Relaxed structures from a DFT study of Cl on O's site in a stack of orthorhombic Hf0.5Zr0.5O2 between W(001) electrodes with 6.0 more O per nm²

They can include metastable forms and reference structures, such as a clean host or a free molecule. Learned potentials proposed many of the starting structures, and made any amorphous part.

A periodic cell (ClHf30O135W78Zr30), relaxed in r2SCAN:
274
Lattice="11.3919 0 0 0.3881 11.6729 0 0.3466 0.543 26.3883" pbc="T T T"
W 6.64 6.917 0.023
W 4.006 8.741 0.041
W 8.422 9.491 0.027
W 9.847 0.423 0.104
W 2.901 1.532 0.111
W 0.376 3.213 0.073
W 2.227 5.932 0.088
W 6.965 4.618 1.529
W 8.835 7.24 1.548
W 1.825 8.221 1.549
W 6.212 9.169 1.533
W 10.619 9.894 1.541
W 7.645 0.116 1.568
W 0.662 0.953 1.563
W 5.114 2.02 1.562
W 9.499 2.722 1.584
W 2.554 3.759 1.591
W 11.342 5.436 1.594
W 4.395 6.488 1.573
W 3.673 10.969 1.569
W 4.757 4.201 3.145
W 9.145 5.039 3.147
W 6.598 6.875 3.132
W 8.428 9.553 3.143
W 5.852 11.389 3.141
W 9.86 0.552 3.185
W 2.905 1.501 3.175
W 7.31 2.381 3.163
W 0.328 3.239 3.186
W 2.174 5.962 3.176
W 10.999 7.731 3.153
W 4.021 8.683 3.152
W 1.444 10.446 3.158
W 4.376 6.426 4.65
W 7.656 0.14 4.717
W 0.687 1.023 4.701
W 5.121 1.954 4.713
W 9.512 2.815 4.722
W 2.544 3.72 4.696
W 6.942 4.623 4.694
W 11.343 5.503 4.703
W 8.78 7.315 4.667
W 1.805 8.204 4.658
W 6.211 9.121 4.654
W 10.622 10.011 4.652
W 3.655 10.918 4.658
W 9.136 5.089 6.25
W 9.869 0.631 6.309
W 2.958 1.435 6.281
W 7.289 2.419 6.311
W 0.359 3.315 6.321
W 4.721 4.203 6.319
W 2.136 5.958 6.289
W 6.544 6.856 6.265
W 10.98 7.797 6.255
W 3.988 8.666 6.294
W 8.454 9.595 6.271
W 1.442 10.443 6.279
W 5.803 11.299 6.267
W 4.315 6.476 7.647
W 6.268 9.149 7.731
W 10.658 10.024 7.679
W 0.793 1.016 7.778
W 2.551 3.622 7.761
W 8.658 7.288 7.802
W 1.734 8.041 7.774
W 3.499 10.85 7.787
W 7.894 11.826 7.815
W 5.186 1.957 7.895
W 9.631 3.027 7.904
W 7.063 4.688 7.89
W 11.179 5.734 7.895
O 8.621 1.503 9.129
O 6.078 0.771 9.217
O 1.827 2.136 9.336
O 8.468 4.049 9.344
O 9.848 6.49 9.254
O 2.768 4.491 9.506
O 10.767 9.143 9.462
O 11.806 11.768 9.51
O 4.359 6.735 9.565
O 7.824 7.823 9.64
O 5.583 9.288 9.552
O 6.353 5.178 9.792
O 1.842 8.053 9.81
O 3.318 10.503 9.776
O 4.782 2.803 9.889
O 10.719 2.952 9.869
O 0.515 5.52 9.895
Cl 8.391 10.727 9.923
Zr 1.869 0.399 10.499
Zr 8.166 5.894 10.469
Zr 3.718 8.488 10.458
Zr 1.125 3.733 10.61
Zr 4.462 4.884 10.593
Zr 11.398 7.37 10.558
Zr 8.943 2.562 10.785
Zr 10.706 10.696 10.822
Zr 5.331 1.251 11.066
Zr 6.994 8.991 11.073
O 7.22 1.787 11.843
O 8.295 4.304 11.933
O 9.84 6.485 11.889
O 3.738 6.596 11.922
O 6.298 11.055 11.911
O 3.497 0.478 12.018
O 1.322 1.965 11.954
O 2.932 4.08 11.972
O 5.229 8.684 11.999
O 10.833 9.008 11.992
O 0.964 11.169 11.975
O 7.329 7.194 12.199
O 2.939 9.438 12.328
O 9.829 11.893 12.288
O 0.518 4.645 12.504
O 5.651 4.978 12.457
O 1.155 7.3 12.469
O 10.087 2.666 12.605
O 8.285 9.636 12.568
O 4.974 2.419 12.739
Hf 2.991 2.381 13.24
Hf 6.717 3.444 13.249
Hf 10.018 4.662 13.215
Hf 2.214 5.724 13.173
Hf 5.404 6.901 13.194
Hf 4.618 10.38 13.157
Hf 7.941 11.636 13.187
Hf 11.198 1.091 13.264
Hf 9.262 7.99 13.264
Hf 1.14 9.274 13.256
O 7.347 1.677 14.415
O 5.261 8.707 14.444
O 6.163 11.198 14.414
O 1.305 1.834 14.507
O 2.844 4.001 14.533
O 8.221 4.202 14.485
O 9.748 6.318 14.485
O 3.729 6.503 14.485
O 10.68 8.793 14.502
O 0.736 10.997 14.459
O 3.446 10.455 14.849
O 3.731 1.368 14.947
O 7.983 8.077 14.933
O 10.044 1.098 15.003
O 10.662 3.771 15.03
O 1.101 5.771 15.003
O 6.165 6.081 14.963
O 1.731 8.394 15.014
O 8.614 10.773 14.955
O 5.629 3.466 15.079
Zr 5.617 1.417 15.717
Zr 6.906 9.64 15.717
Zr 8.964 2.644 15.758
Zr 1.131 3.775 15.82
Zr 4.466 4.964 15.814
Zr 8.026 6.073 15.777
Zr 11.417 7.269 15.814
Zr 3.616 8.394 15.772
Zr 10.482 10.741 15.781
Zr 2.448 11.963 15.806
O 7.419 1.9 17.001
O 8.312 4.408 17.034
O 9.833 6.595 17.034
O 5.385 8.929 17.014
O 10.776 9.079 17.033
O 0.886 11.278 17.014
O 6.271 11.412 16.981
O 1.431 2.097 17.082
O 2.947 4.273 17.124
O 3.846 6.763 17.07
O 2.931 9.474 17.445
O 3.223 0.378 17.533
O 4.967 2.407 17.502
O 10.136 2.718 17.522
O 0.491 4.795 17.542
O 5.664 5.057 17.531
O 7.396 7.099 17.522
O 8.104 9.717 17.458
O 9.857 11.762 17.532
O 1.182 7.368 17.56
Hf 11.2 1.156 18.307
Hf 6.701 3.462 18.262
Hf 9.984 4.729 18.302
Hf 5.519 7.048 18.341
Hf 9.114 8.149 18.289
Hf 1.054 9.409 18.271
Hf 4.67 10.466 18.286
Hf 7.95 11.722 18.25
Hf 3.099 2.404 18.359
Hf 2.207 5.804 18.393
O 7.31 1.722 19.545
O 10.633 8.893 19.548
O 0.739 11.054 19.522
O 6.181 11.192 19.528
O 8.211 4.202 19.566
O 9.697 6.402 19.569
O 3.735 6.485 19.648
O 5.193 8.716 19.567
O 1.302 1.834 19.651
O 2.741 4.012 19.696
O 5.495 3.494 19.943
O 10.016 1.182 20.01
O 3.774 1.403 20.043
O 10.683 3.801 20.008
O 7.941 8.176 20.009
O 1.714 8.444 19.969
O 3.468 10.478 19.996
O 8.601 10.792 19.99
O 1.036 5.82 20.111
O 6.171 6.111 20.058
Zr 5.654 1.437 20.798
Zr 11.366 7.393 20.828
Zr 10.445 10.821 20.78
Zr 8.968 2.7 20.856
Zr 4.477 4.929 20.932
Zr 8.011 6.158 20.863
Zr 3.52 8.478 20.873
Zr 6.926 9.707 20.902
Zr 2.489 11.992 20.88
Zr 1.053 3.789 21.012
O 0.866 11.28 22.046
O 8.297 4.497 22.146
O 9.855 6.689 22.145
O 5.347 9.042 22.149
O 10.739 9.211 22.116
O 6.299 11.512 22.096
O 7.446 2.01 22.194
O 1.479 2.117 22.311
O 2.94 4.349 22.344
O 3.809 6.856 22.26
O 5.009 2.642 22.357
O 10.364 2.946 22.413
O 1.273 7.63 22.443
O 5.779 5.192 22.507
O 7.406 7.331 22.534
O 2.892 9.62 22.508
O 8.198 9.883 22.548
O 9.855 12.038 22.459
O 3.322 0.471 22.59
O 0.511 5.042 22.636
Hf 11.145 1.206 23.238
Hf 0.997 9.597 23.329
Hf 3.31 2.426 23.42
Hf 6.666 3.556 23.411
Hf 9.966 4.862 23.355
Hf 2.162 6.078 23.353
Hf 5.574 7.136 23.352
Hf 9.163 8.258 23.44
Hf 7.953 11.843 23.417
Hf 4.636 10.512 23.459
O 9.336 6.417 24.62
O 10.841 8.802 24.598
O 6.297 11.051 24.59
O 0.919 11.34 24.574
O 5.036 3.771 24.668
O 8.269 3.954 24.729
O 5.007 8.624 24.672
O 6.952 1.734 24.82
O 10.254 1.857 24.86
O 3.591 5.908 24.871
O 9.157 11.128 24.9
O 4.126 1.263 24.951
O 2.035 2.945 25.004
O 6.28 6.21 25.01
O 1.401 7.198 25.003
O 3.192 10.275 25.032
O 10.982 4.55 25.086
O 7.94 8.654 25.056
W 5.098 4.858 26.258
W 6.16 12.062 26.284
W 7.678 2.945 26.375
W 9.56 5.515 26.371
W 11.478 8.164 26.38
W 1.825 10.944 26.377

A periodic cell (ClHf30O135W78Zr30), relaxed in r2SCAN:
274
Lattice="11.3919 0 0 0.3881 11.6729 0 0.3466 0.543 26.3883" pbc="T T T"
W 9.349 5.08 0.009
W 6.761 7.005 0.04
W 4.143 8.851 0.049
W 8.557 9.578 0.034
W 10.002 0.547 0.135
W 3.034 1.655 0.101
W 0.499 3.332 0.066
W 2.364 6.068 0.059
W 7.099 4.706 1.523
W 7.78 0.215 1.584
W 0.798 1.067 1.561
W 5.236 2.107 1.571
W 9.62 2.836 1.574
W 2.688 3.886 1.569
W 11.485 5.566 1.581
W 4.519 6.603 1.58
W 8.96 7.348 1.57
W 1.967 8.345 1.558
W 6.348 9.273 1.556
W 10.743 10.013 1.576
W 3.802 11.084 1.586
W 4.887 4.303 3.144
W 9.285 5.155 3.14
W 6.737 6.995 3.141
W 10 0.656 3.193
W 3.044 1.606 3.181
W 7.439 2.48 3.158
W 0.464 3.353 3.172
W 2.304 6.082 3.163
W 11.13 7.853 3.157
W 4.163 8.809 3.17
W 8.561 9.668 3.175
W 1.58 10.562 3.163
W 5.999 11.491 3.183
W 4.509 6.543 4.647
W 0.837 1.135 4.699
W 5.251 2.042 4.729
W 9.657 2.939 4.695
W 2.673 3.828 4.655
W 7.076 4.738 4.659
W 11.473 5.615 4.692
W 8.912 7.446 4.689
W 1.932 8.319 4.661
W 6.356 9.249 4.707
W 10.752 10.126 4.709
W 3.811 11.035 4.699
W 7.804 0.253 4.77
W 9.267 5.221 6.229
W 6.708 6.971 6.239
W 10.058 0.781 6.308
W 3.049 1.557 6.312
W 7.458 2.56 6.269
W 0.48 3.423 6.321
W 4.859 4.286 6.301
W 2.3 6.079 6.263
W 11.09 7.894 6.254
W 4.116 8.774 6.298
W 8.587 9.725 6.332
W 1.607 10.527 6.261
W 5.989 11.475 6.392
W 2.666 3.806 7.65
W 4.473 6.553 7.669
W 0.921 1.018 7.829
W 9.613 3.116 7.841
W 7.098 4.83 7.827
W 8.815 7.378 7.83
W 1.715 8.142 7.781
W 6.254 9.008 7.78
W 10.899 10.234 7.786
W 3.685 10.977 7.826
W 5.398 2.078 7.93
W 11.396 5.8 7.928
W 8.06 0.664 8.005
O 9.907 6.416 9.238
O 8.388 4.052 9.258
Cl 7.3 10.651 9.337
O 6.809 1.704 9.382
O 0.495 11.283 9.365
O 2.653 4.169 9.514
O 3.873 6.509 9.496
O 10.397 9.113 9.496
O 1.594 1.797 9.561
O 5.392 8.704 9.57
O 10.552 2.96 9.721
O 6.253 5.304 9.705
O 7.888 7.812 9.659
O 3.502 10.505 9.749
O 1.677 8.284 9.814
O 4.684 2.748 9.898
O 0.616 5.54 9.899
O 9.006 0.541 9.956
Zr 8.127 5.867 10.438
Zr 3.592 8.334 10.527
Zr 8.699 2.455 10.6
Zr 0.978 3.595 10.58
Zr 4.371 4.776 10.567
Zr 11.315 7.393 10.552
Zr 2.2 11.805 10.656
Zr 10.418 10.698 10.803
Zr 5.392 1.213 11.005
Zr 6.872 8.911 11.067
O 8.166 4.244 11.869
O 9.76 6.42 11.854
O 3.687 6.568 11.908
O 6.223 11.009 11.931
O 0.729 11.144 11.946
O 7.202 1.691 11.964
O 1.251 1.883 12.015
O 2.852 4.036 11.966
O 10.734 8.929 11.995
O 3.431 0.409 12.056
O 5.123 8.664 12.063
O 7.239 7.14 12.177
O 2.799 9.504 12.266
O 9.965 2.565 12.405
O 0.413 4.563 12.447
O 5.558 4.91 12.419
O 1.113 7.257 12.422
O 8.272 9.6 12.388
O 4.915 2.344 12.629
O 9.772 11.67 12.611
Hf 9.903 4.558 13.138
Hf 2.115 5.651 13.145
Hf 2.922 2.308 13.215
Hf 6.631 3.38 13.241
Hf 5.33 6.839 13.207
Hf 9.188 7.939 13.215
Hf 1.008 9.241 13.23
Hf 4.537 10.358 13.175
Hf 7.863 11.561 13.248
Hf 11.064 1.074 13.268
O 9.664 6.244 14.431
O 7.246 1.605 14.476
O 1.235 1.77 14.526
O 2.749 3.928 14.521
O 8.147 4.124 14.454
O 3.641 6.413 14.464
O 5.161 8.613 14.483
O 10.59 8.736 14.493
O 0.692 10.945 14.459
O 6.079 11.091 14.451
O 3.674 1.285 14.908
O 10.586 3.653 14.921
O 6.094 5.986 14.942
O 7.885 8.021 14.865
O 3.37 10.385 14.868
O 5.511 3.391 15.037
O 0.999 5.696 14.955
O 1.645 8.326 14.971
O 8.515 10.668 15.004
O 9.978 1.053 15.06
Zr 5.528 1.349 15.748
Zr 7.963 6.021 15.737
Zr 6.818 9.545 15.749
Zr 8.868 2.586 15.766
Zr 1.036 3.696 15.785
Zr 4.376 4.892 15.8
Zr 11.342 7.205 15.787
Zr 3.511 8.339 15.772
Zr 10.414 10.686 15.759
Zr 2.363 11.908 15.791
O 7.339 1.855 17.03
O 8.237 4.364 17.01
O 9.752 6.542 17.007
O 5.289 8.87 17.035
O 10.691 9.022 17.022
O 0.811 11.215 17.008
O 6.194 11.352 17.005
O 1.348 2.042 17.078
O 2.86 4.209 17.109
O 3.765 6.697 17.055
O 4.887 2.368 17.505
O 10.066 2.677 17.505
O 0.405 4.753 17.497
O 5.585 5.001 17.52
O 7.314 7.066 17.469
O 1.115 7.317 17.528
O 2.852 9.423 17.454
O 8.01 9.655 17.496
O 9.782 11.7 17.532
O 3.541 12.004 17.531
Hf 11.125 1.101 18.286
Hf 6.627 3.422 18.273
Hf 9.907 4.686 18.286
Hf 5.442 7 18.32
Hf 9.045 8.091 18.279
Hf 0.972 9.355 18.259
Hf 4.596 10.417 18.293
Hf 7.881 11.669 18.261
Hf 3.012 2.356 18.352
Hf 2.136 5.747 18.368
O 10.563 8.84 19.544
O 0.675 11.003 19.51
O 6.109 11.143 19.546
O 7.234 1.67 19.559
O 1.234 1.783 19.636
O 8.151 4.142 19.551
O 3.665 6.436 19.633
O 9.615 6.351 19.561
O 5.122 8.661 19.568
O 2.672 3.97 19.69
O 9.954 1.129 19.996
O 3.711 1.373 20.048
O 5.437 3.45 19.965
O 10.625 3.75 19.981
O 6.117 6.064 20.029
O 7.876 8.126 20.007
O 1.649 8.398 19.96
O 3.408 10.431 20.018
O 8.542 10.749 20.001
O 0.954 5.771 20.075
Zr 5.586 1.401 20.812
Zr 8.923 2.653 20.84
Zr 11.304 7.34 20.819
Zr 10.393 10.767 20.776
Zr 4.424 4.907 20.93
Zr 7.933 6.127 20.886
Zr 3.455 8.429 20.875
Zr 6.873 9.656 20.893
Zr 2.424 11.954 20.86
Zr 0.976 3.764 21.002
O 0.829 11.212 22.03
O 8.273 4.454 22.126
O 9.81 6.638 22.147
O 5.31 8.974 22.139
O 10.697 9.156 22.121
O 6.233 11.462 22.108
O 7.407 1.951 22.188
O 3.762 6.803 22.239
O 1.417 2.07 22.296
O 2.91 4.313 22.347
O 4.98 2.615 22.406
O 10.333 2.91 22.389
O 1.232 7.566 22.418
O 9.818 12.002 22.444
O 5.766 5.177 22.49
O 8.156 9.855 22.542
O 0.484 5.006 22.623
O 7.365 7.306 22.56
O 2.877 9.544 22.563
O 3.654 12.103 22.581
Hf 11.111 1.15 23.212
Hf 0.971 9.537 23.34
Hf 3.233 2.381 23.372
Hf 6.683 3.542 23.378
Hf 9.935 4.823 23.373
Hf 2.142 6.055 23.365
Hf 5.509 7.109 23.392
Hf 9.14 8.234 23.434
Hf 4.642 10.486 23.423
Hf 7.916 11.806 23.405
O 0.967 11.317 24.546
O 9.316 6.414 24.627
O 10.816 8.812 24.618
O 6.263 11.087 24.615
O 8.328 3.893 24.65
O 5.036 8.668 24.671
O 5.256 3.864 24.77
O 3.693 6.026 24.809
O 4.153 1.38 24.925
O 6.994 1.714 24.857
O 10.391 1.916 24.867
O 9.158 11.155 24.866
O 2.125 3.082 24.992
O 6.364 6.304 25.044
O 1.521 7.378 24.977
O 11.063 4.66 25.086
O 8.007 8.723 25.08
O 3.31 10.391 25.064
W 5.24 4.961 26.306
W 6.282 12.133 26.298
W 7.778 2.975 26.36
W 11.605 8.292 26.382
W 1.917 10.996 26.365

A periodic cell (ClHf30O135W78Zr30), relaxed in r2SCAN:
274
Lattice="11.3919 0 0 0.3881 11.6729 0 0.3466 0.543 26.3883" pbc="T T T"
W 9.326 5.044 0.007
W 6.742 6.96 0.032
W 4.117 8.822 0.044
W 8.533 9.534 0.026
W 9.963 0.486 0.102
W 3.018 1.623 0.086
W 0.479 3.298 0.064
W 2.342 6.041 0.054
W 0.774 1.028 1.525
W 5.22 2.085 1.533
W 7.082 4.673 1.515
W 1.946 8.306 1.548
W 6.327 9.232 1.54
W 7.763 0.176 1.563
W 9.608 2.8 1.576
W 2.665 3.856 1.551
W 11.461 5.528 1.576
W 4.504 6.571 1.559
W 8.942 7.305 1.566
W 10.724 9.964 1.557
W 3.784 11.046 1.563
W 3.013 1.571 3.14
W 7.424 2.442 3.148
W 4.87 4.277 3.119
W 9.262 5.107 3.14
W 2.282 6.049 3.148
W 6.72 6.953 3.133
W 1.556 10.519 3.138
W 5.973 11.454 3.144
W 9.981 0.615 3.159
W 0.437 3.315 3.157
W 11.109 7.804 3.153
W 4.143 8.77 3.151
W 8.542 9.617 3.152
W 0.809 1.092 4.64
W 2.642 3.809 4.626
W 4.5 6.526 4.62
W 1.912 8.286 4.645
W 7.798 0.19 4.713
W 5.223 2.009 4.659
W 9.63 2.9 4.709
W 7.064 4.692 4.66
W 11.447 5.57 4.697
W 8.889 7.394 4.696
W 6.338 9.216 4.681
W 10.739 10.063 4.689
W 3.782 10.989 4.657
W 10.073 0.718 6.228
W 2.963 1.516 6.226
W 4.868 4.282 6.239
W 2.279 6.059 6.236
W 1.585 10.496 6.244
W 7.412 2.448 6.289
W 0.462 3.374 6.328
W 9.225 5.152 6.252
W 6.674 6.941 6.262
W 11.085 7.829 6.262
W 4.11 8.76 6.29
W 8.563 9.652 6.303
W 5.953 11.406 6.323
W 4.404 6.558 7.624
O 6.657 1.023 7.718
W 4.923 2.141 7.712
W 2.738 3.868 7.651
W 0.874 0.966 7.797
W 8.814 7.292 7.845
W 1.736 8.117 7.782
W 6.288 9.069 7.766
W 10.816 10.146 7.813
W 3.644 10.953 7.792
W 9.608 3.067 7.916
W 7.113 4.752 7.856
W 11.375 5.756 7.908
W 8.514 0.539 8.162
O 9.916 6.324 9.288
O 8.318 3.954 9.354
O 0.52 11.239 9.404
O 1.575 1.801 9.539
O 3.941 6.61 9.527
O 10.429 9.017 9.498
Cl 7.338 10.781 9.464
O 2.872 4.073 9.564
O 5.433 8.818 9.569
O 4.949 2.29 9.695
O 7.896 7.801 9.677
O 10.607 3.063 9.782
O 6.246 5.255 9.755
O 1.702 8.295 9.814
O 3.54 10.59 9.761
O 0.742 5.538 9.884
O 9.061 0.699 10.074
Zr 8.126 5.867 10.458
Zr 11.349 7.351 10.549
Zr 3.613 8.43 10.501
Zr 1.091 3.624 10.571
Zr 4.381 4.96 10.647
Zr 2.149 11.823 10.643
Zr 10.386 10.664 10.744
Zr 8.886 2.572 10.823
Zr 6.879 8.899 11.068
Zr 5.227 1.12 11.217
O 7.135 1.748 11.832
O 9.784 6.443 11.884
O 3.7 6.574 11.928
O 1.248 1.883 12.021
O 2.862 4.063 12.004
O 8.216 4.297 11.959
O 10.748 8.931 11.984
O 6.209 10.967 11.998
O 0.709 11.126 11.953
O 3.41 0.418 12.141
O 5.129 8.649 12.073
O 7.258 7.152 12.205
O 2.811 9.522 12.275
O 8.308 9.628 12.347
O 1.131 7.274 12.436
O 10.012 2.625 12.542
O 0.434 4.587 12.457
O 5.585 4.946 12.457
O 9.759 11.736 12.581
O 4.869 2.405 12.688
Hf 9.957 4.642 13.217
Hf 2.113 5.676 13.182
Hf 9.197 7.972 13.211
Hf 1.003 9.255 13.218
Hf 4.532 10.313 13.239
Hf 11.093 1.028 13.286
Hf 2.875 2.344 13.279
Hf 6.645 3.405 13.261
Hf 5.345 6.865 13.253
Hf 7.891 11.557 13.262
O 7.248 1.628 14.417
O 8.148 4.155 14.487
O 9.67 6.3 14.468
O 3.649 6.426 14.488
O 5.144 8.632 14.504
O 10.594 8.773 14.496
O 0.701 10.963 14.471
O 6.078 11.113 14.485
O 1.217 1.796 14.555
O 2.74 3.954 14.565
O 3.666 1.318 14.943
O 7.872 8.055 14.857
O 3.368 10.4 14.909
O 5.53 3.415 15.05
O 10.585 3.724 15.002
O 0.987 5.724 14.969
O 6.097 6.018 14.98
O 1.648 8.346 14.97
O 8.527 10.684 14.991
O 9.976 1.068 15.058
Zr 5.536 1.366 15.752
Zr 8.889 2.614 15.779
Zr 1.036 3.728 15.843
Zr 4.387 4.907 15.832
Zr 7.967 6.05 15.768
Zr 11.343 7.244 15.803
Zr 3.489 8.35 15.813
Zr 6.823 9.563 15.779
Zr 10.422 10.708 15.783
Zr 2.374 11.931 15.829
O 7.344 1.872 17.008
O 8.243 4.388 17.031
O 9.759 6.569 17.028
O 10.701 9.045 17.035
O 0.812 11.241 17.024
O 6.204 11.377 17.023
O 1.362 2.063 17.107
O 2.865 4.239 17.139
O 3.775 6.715 17.079
O 5.29 8.894 17.051
O 4.889 2.391 17.493
O 10.076 2.694 17.514
O 0.411 4.779 17.533
O 5.6 5.022 17.531
O 7.315 7.099 17.476
O 1.133 7.339 17.523
O 2.85 9.446 17.471
O 8.03 9.676 17.49
O 9.785 11.725 17.532
O 3.549 12.021 17.547
Hf 11.131 1.122 18.314
Hf 6.636 3.435 18.274
Hf 9.908 4.706 18.309
Hf 5.447 7.018 18.344
Hf 9.05 8.109 18.303
Hf 0.974 9.374 18.282
Hf 4.602 10.436 18.315
Hf 7.889 11.687 18.272
Hf 3.026 2.378 18.38
Hf 2.141 5.773 18.402
O 0.664 11.015 19.526
O 7.236 1.685 19.552
O 8.154 4.148 19.563
O 9.61 6.365 19.576
O 5.116 8.674 19.583
O 10.57 8.846 19.558
O 6.12 11.149 19.557
O 1.241 1.788 19.658
O 2.666 3.98 19.712
O 3.677 6.439 19.65
O 5.427 3.46 19.94
O 9.947 1.146 20
O 3.724 1.373 20.045
O 10.633 3.761 19.984
O 6.126 6.07 20.034
O 7.868 8.141 20.007
O 1.659 8.399 19.955
O 3.401 10.445 20.017
O 8.553 10.756 19.995
O 0.954 5.788 20.093
Zr 5.596 1.412 20.814
Zr 11.312 7.356 20.841
Zr 10.39 10.786 20.799
Zr 8.929 2.671 20.858
Zr 4.433 4.904 20.944
Zr 7.931 6.138 20.903
Zr 3.453 8.448 20.894
Zr 6.881 9.67 20.915
Zr 2.436 11.966 20.886
Zr 0.972 3.775 21.033
O 0.828 11.242 22.047
O 8.284 4.467 22.133
O 5.309 9.008 22.149
O 10.717 9.177 22.13
O 6.257 11.485 22.113
O 7.406 1.98 22.189
O 9.809 6.664 22.154
O 3.779 6.822 22.245
O 1.44 2.089 22.314
O 4.977 2.652 22.363
O 10.368 2.939 22.381
O 2.907 4.337 22.355
O 1.261 7.602 22.414
O 9.823 12.041 22.444
O 5.786 5.191 22.483
O 2.874 9.589 22.548
O 8.183 9.873 22.533
O 0.481 5.047 22.629
O 7.365 7.333 22.555
O 3.682 12.127 22.571
Hf 11.118 1.18 23.23
Hf 3.262 2.408 23.388
Hf 6.669 3.55 23.398
Hf 9.934 4.844 23.379
Hf 2.15 6.076 23.363
Hf 5.516 7.121 23.392
Hf 9.147 8.251 23.442
Hf 0.98 9.565 23.357
Hf 4.646 10.513 23.443
Hf 7.929 11.829 23.418
O 9.328 6.421 24.632
O 10.819 8.812 24.613
O 6.29 11.068 24.605
O 0.943 11.351 24.561
O 5.139 3.829 24.709
O 8.305 3.92 24.659
O 5.04 8.661 24.67
O 6.982 1.723 24.84
O 10.267 1.893 24.845
O 3.687 6.023 24.807
O 4.139 1.323 24.91
O 9.164 11.133 24.864
O 2.103 3.053 24.986
O 6.355 6.26 25.024
O 1.502 7.349 24.974
O 3.275 10.352 25.044
O 11.04 4.618 25.082
O 7.991 8.7 25.072
W 5.207 4.92 26.277
W 6.269 12.106 26.294
W 7.781 2.97 26.363
W 11.582 8.264 26.38
W 1.901 10.975 26.363
